Relaxed structures: Pnma Sb2S3(101) on Amm2 BaTiO3(100)

1 cell of Sb2S3(101) on 4 of BaTiO3(100), with [010] along [011]; the film is strained by +4.5% and +0.2% in the plane and −1.9% along its normal. The learned potential PET-MAD placed the film on the substrate, for up to three pairs of terminations. DFT then relaxed up to 6 Å on each side of the interface, with the rest of the substrate held and the rest of the film rigid, and the same atoms of each slab alone.

The interface (20 Ba, 60 O, 36 S, 24 Sb and 20 Ti atoms), relaxed in r2SCAN+rVV10:
160
Lattice="4.0134 0 0 0.0423 16.0535 0 0 0 57.6" pbc="T T F"
O 2.067 2.065 7.227
O 2.078 6.078 7.227
O 2.089 10.091 7.227
O 2.099 14.105 7.227
Ba 0.015 4.011 7.274
Ba 0.026 8.024 7.274
Ba 0.036 12.038 7.274
Ba 0.047 16.051 7.274
O 2.048 0.068 9.133
O 0.071 2.046 9.133
Ti 1.984 1.973 9.119
O 2.058 4.082 9.133
Ti 1.995 5.986 9.119
O 0.082 6.06 9.133
O 2.069 8.095 9.133
Ti 2.005 10 9.119
O 0.092 10.073 9.133
O 2.079 12.108 9.133
Ti 2.016 14.013 9.119
O 0.103 14.087 9.133
Ba 0.006 0.003 11.17
O 2.067 2.062 11.162
Ba 0.017 4.017 11.17
O 2.077 6.075 11.162
Ba 0.027 8.03 11.17
O 2.088 10.089 11.162
Ba 0.038 12.043 11.17
O 2.098 14.102 11.162
O 2.056 0.081 13.132
Ti 1.97 1.965 13.132
O 0.087 2.055 13.132
O 2.066 4.095 13.132
Ti 1.981 5.979 13.132
O 0.097 6.069 13.132
O 2.077 8.108 13.132
Ti 1.992 9.992 13.132
O 0.108 10.082 13.132
O 2.087 12.122 13.132
Ti 2.002 14.005 13.132
O 0.119 14.095 13.132
Ba 0.005 0.005 15.118
O 2.067 2.062 15.118
Ba 0.016 4.019 15.118
O 2.078 6.075 15.118
Ba 0.026 8.032 15.118
O 2.088 10.088 15.118
Ba 0.037 12.045 15.118
O 2.099 14.102 15.118
O 2.056 0.081 17.104
Ti 1.97 1.965 17.104
O 0.087 2.055 17.104
O 2.066 4.095 17.104
Ti 1.981 5.979 17.104
O 0.097 6.069 17.104
O 2.077 8.108 17.104
Ti 1.992 9.992 17.104
O 0.108 10.082 17.104
O 2.087 12.122 17.104
Ti 2.002 14.005 17.104
O 0.119 14.095 17.104
Ba 0.005 0.005 19.089
O 2.067 2.062 19.089
Ba 0.016 4.019 19.089
O 2.078 6.075 19.089
Ba 0.026 8.032 19.089
O 2.088 10.088 19.089
Ba 0.037 12.045 19.089
O 2.099 14.102 19.089
O 0.08 2.061 21.046
Ti 1.979 10 21.041
O 0.148 14.069 21.048
O 2.052 0.068 21.054
Ti 1.957 1.928 21.074
O 2.056 4.152 21.091
Ti 1.956 5.996 21.081
O 0.098 6.105 21.108
O 2.092 8.133 21.089
O 0.13 10.075 21.086
O 2.106 12.09 21.068
Ti 2.001 13.989 21.068
O 2.044 2.07 22.992
O 2.173 14.066 23.013
Ba 3.998 3.972 23.053
O 2.029 6.153 23.148
Ba 4.031 8.066 23.145
O 2.107 10.053 23.119
Ba 0.066 12.077 23.087
Ba 4.053 16.042 23.072
O 2.036 0.068 24.919
O 0.061 2.018 24.886
O 2.008 4.091 24.94
O 0.274 14.057 24.893
Ti 1.857 1.867 24.977
Ti 1.994 10.202 24.977
O 2.182 12.101 25.037
Ti 2.025 14.028 24.987
Ti 1.969 5.811 25.06
O 0.206 10.128 25.086
O 4.014 6.26 25.22
O 2.251 8.278 25.437
Sb 3.656 7.632 26.899
S 3.007 14.35 27.315
S 1.46 2.184 27.453
S 1.965 5.976 27.54
Sb 1.399 15.622 28.538
S 1.641 10.034 28.87
Sb 3.137 3.243 28.957
Sb 3.547 11.831 29.499
S 3.225 0.952 30.072
S 3.69 7.355 30.241
S 1.57 13.618 30.315
S 1.404 3.725 30.927
Sb 1.705 8.782 31.035
S 3.578 11.092 31.795
Sb 1.571 1.502 32.046
Sb 1.426 13.304 32.832
S 3.432 14.909 32.917
Sb 3.412 4.866 33.236
S 3.414 2.348 33.567
S 3.423 7.921 33.958
S 1.408 4.95 34.838
S 1.418 10.537 35.222
Sb 1.417 8.027 35.565
S 1.439 14.025 35.883
Sb 3.439 15.629 35.967
Sb 3.424 11.283 36.869
S 1.399 1.801 36.959
Sb 3.402 3.802 37.41
S 3.432 9.009 37.784
S 1.397 5.444 38.185
S 3.448 15.304 38.474
S 1.424 11.735 38.864
Sb 1.401 0.895 39.242
S 3.407 2.901 39.692
Sb 1.433 9.463 39.787
Sb 1.404 5.119 40.688
S 3.41 6.724 40.773
Sb 3.432 12.735 41.092
S 3.435 10.217 41.422
S 3.444 15.79 41.814
S 1.429 12.819 42.694
S 1.397 2.353 43.078
Sb 1.438 15.896 43.421
S 1.417 5.84 43.739
Sb 3.418 7.444 43.823
Sb 3.405 3.084 44.732
S 1.418 9.686 44.828
Sb 3.432 11.654 45.299
S 3.402 0.779 45.577
S 1.418 13.322 46.078
S 3.424 7.125 46.347
S 1.395 3.506 46.647
Sb 1.425 8.745 47.084
Sb 1.411 1.265 47.631
S 3.423 10.727 47.565
Sb 1.421 13.04 48.53
S 3.425 14.584 48.814
Sb 3.401 4.522 48.918
S 3.404 2.041 49.249
S 1.394 4.882 50.42

The strained slab of Pnma Sb2S3(101) alone (36 S and 24 Sb atoms), relaxed in r2SCAN+rVV10:
60
Lattice="4.0134 0 0 0.0423 16.0535 0 0 0 38.4" pbc="T T F"
S 3.406 15.827 7.06
S 1.354 2.612 8.255
Sb 1.357 0.129 8.574
S 1.37 6.121 8.712
Sb 3.375 7.672 8.983
Sb 3.345 3.393 9.874
S 1.371 9.988 9.97
Sb 3.369 11.974 10.449
S 3.36 1.152 10.867
S 1.37 13.61 11.19
S 3.378 7.385 11.441
S 1.357 3.884 11.908
Sb 1.371 9.05 12.234
S 3.378 11.02 12.699
Sb 1.351 1.588 12.785
Sb 1.374 13.284 13.707
S 3.38 14.889 13.793
Sb 3.36 4.846 14.111
S 3.362 2.328 14.442
S 3.371 7.9 14.833
S 1.356 4.93 15.713
S 1.367 10.517 16.097
Sb 1.365 8.007 16.44
S 1.387 14.005 16.758
Sb 3.388 15.609 16.842
Sb 3.373 11.263 17.744
S 1.347 1.78 17.834
Sb 3.351 3.781 18.285
S 3.381 8.989 18.659
S 1.345 5.424 19.06
S 3.396 15.284 19.349
S 1.372 11.715 19.739
Sb 1.35 0.875 20.117
S 3.355 2.881 20.567
Sb 1.382 9.442 20.662
Sb 1.353 5.099 21.563
S 3.358 6.704 21.648
Sb 3.381 12.714 21.967
S 3.383 10.197 22.298
S 3.392 15.769 22.689
S 1.377 12.799 23.569
S 1.345 2.332 23.953
Sb 1.386 15.875 24.296
S 1.365 5.82 24.614
Sb 3.366 7.424 24.698
Sb 3.354 3.063 25.607
S 1.366 9.666 25.703
Sb 3.38 11.633 26.174
S 3.351 0.759 26.453
S 1.366 13.302 26.954
S 3.373 7.104 27.222
S 1.343 3.486 27.523
Sb 1.373 8.725 27.959
S 3.371 10.707 28.44
Sb 1.36 1.245 28.506
Sb 1.37 13.02 29.405
S 3.374 14.564 29.689
Sb 3.349 4.501 29.793
S 3.353 2.021 30.124
S 1.342 4.862 31.295

The interface (20 Ba, 60 O, 36 S, 24 Sb and 20 Ti atoms), relaxed in r2SCAN+rVV10:
160
Lattice="4.0134 0 0 0.0423 16.0535 0 0 0 57.6" pbc="T T F"
O 2.101 0.146 6.785
O 0.157 2.097 6.784
O 2.112 4.159 6.785
O 0.167 6.111 6.784
O 2.122 8.173 6.785
O 0.178 10.124 6.784
O 2.133 12.186 6.785
O 0.189 14.138 6.784
Ti 1.956 1.95 6.905
Ti 1.967 5.963 6.905
Ti 1.977 9.977 6.905
Ti 1.988 13.99 6.905
Ba 0.008 0.006 8.702
Ba 0.019 4.019 8.702
Ba 0.029 8.033 8.702
Ba 0.04 12.046 8.702
O 2.075 2.068 8.784
O 2.085 6.081 8.784
O 2.096 10.095 8.784
O 2.106 14.108 8.784
O 2.066 0.1 10.771
Ti 1.951 1.947 10.786
O 0.108 2.064 10.77
O 2.077 4.114 10.771
Ti 1.962 5.961 10.786
O 0.118 6.078 10.77
O 2.088 8.127 10.771
Ti 1.972 9.974 10.786
O 0.129 10.091 10.77
O 2.098 12.14 10.771
Ti 1.983 13.988 10.786
O 0.14 14.105 10.77
Ba 0.005 0.005 12.751
O 2.067 2.062 12.751
Ba 0.016 4.019 12.751
O 2.078 6.075 12.751
Ba 0.026 8.032 12.751
O 2.088 10.088 12.751
Ba 0.037 12.045 12.751
O 2.099 14.102 12.751
O 2.056 0.081 14.737
Ti 1.97 1.965 14.737
O 0.087 2.055 14.737
O 2.066 4.095 14.737
Ti 1.981 5.979 14.737
O 0.097 6.069 14.737
O 2.077 8.108 14.737
Ti 1.992 9.992 14.737
O 0.108 10.082 14.737
O 2.087 12.122 14.737
Ti 2.002 14.005 14.737
O 0.119 14.095 14.737
Ba 0.005 0.005 16.723
O 2.067 2.062 16.723
Ba 0.016 4.019 16.723
O 2.078 6.075 16.723
Ba 0.026 8.032 16.723
O 2.088 10.088 16.723
Ba 0.037 12.045 16.723
O 2.099 14.102 16.723
O 2.056 0.081 18.709
Ti 1.97 1.965 18.709
O 0.087 2.055 18.709
O 2.066 4.095 18.709
Ti 1.981 5.979 18.709
O 0.097 6.069 18.709
O 2.077 8.108 18.709
Ti 1.992 9.992 18.709
O 0.108 10.082 18.709
O 2.087 12.122 18.709
Ti 2.002 14.005 18.709
O 0.119 14.095 18.709
Ba 0.005 -0.001 20.679
O 2.064 2.052 20.665
Ba 0.019 4.021 20.673
O 2.083 6.074 20.657
Ba 0.029 8.039 20.68
O 2.084 10.091 20.663
Ba 0.037 12.046 20.688
O 2.09 14.095 20.676
O 2.046 0.056 22.699
O 0.068 2.026 22.689
Ti 1.982 1.98 22.721
O 2.058 4.062 22.685
Ti 1.997 5.999 22.72
O 0.092 6.056 22.684
O 2.071 8.088 22.697
Ti 2.003 9.997 22.742
O 0.087 10.075 22.704
O 2.078 12.114 22.719
O 0.094 14.086 22.727
Ti 2.008 14.018 22.752
Ba 4.009 0.016 24.581
O 2.061 2.043 24.606
Ba 4.021 4.005 24.56
O 2.106 6.07 24.575
Ba 0.033 8.006 24.634
O 2.075 10.091 24.602
Ba 4.027 12.018 24.616
O 2.078 14.12 24.645
S 0.419 5.716 27.27
S 2.432 8.813 27.798
S 2.636 12.421 28.051
Sb 0.635 14 28.325
Sb 2.449 6.426 28.652
S 2.512 0.303 29.339
Sb 0.157 9.819 29.39
Sb 0.527 2.266 29.892
S 0.426 7.64 30.523
S 2.51 3.885 30.69
S 0.568 13.72 30.775
S 2.473 10.362 31.395
Sb 2.513 15.409 31.614
S 0.512 1.266 32.121
Sb 2.513 8.089 32.388
Sb 2.455 3.765 33.236
S 0.448 5.369 33.321
Sb 0.47 11.38 33.64
S 0.472 8.862 33.971
S 0.481 14.435 34.362
S 2.48 11.464 35.242
S 2.448 0.998 35.626
Sb 2.489 14.541 35.969
S 2.468 4.485 36.287
Sb 0.455 6.09 36.371
Sb 0.44 1.744 37.273
S 2.471 8.315 37.363
Sb 0.461 10.316 37.814
S 0.491 15.523 38.188
S 2.468 11.958 38.589
S 0.464 5.764 38.878
S 2.453 2.196 39.268
Sb 2.473 7.409 39.646
S 0.465 9.415 40.096
Sb 2.505 15.976 40.191
Sb 2.476 11.633 41.092
S 0.469 13.238 41.177
Sb 0.449 3.195 41.495
S 0.451 0.678 41.826
S 0.46 6.25 42.218
S 2.458 3.28 43.098
S 2.469 8.867 43.482
Sb 2.467 6.356 43.825
S 2.489 12.354 44.143
Sb 0.476 13.958 44.227
Sb 0.464 9.598 45.136
S 2.447 0.146 45.232
Sb 0.448 2.114 45.703
S 0.461 7.293 45.981
S 2.447 3.783 46.482
S 0.483 13.639 46.751
S 2.467 10.02 47.051
Sb 2.496 15.259 47.488
S 0.439 1.188 47.969
Sb 2.483 7.779 48.035
Sb 2.451 3.501 48.934
S 0.442 5.045 49.218
Sb 0.459 11.036 49.322
S 0.463 8.555 49.653
S 2.466 11.396 50.824
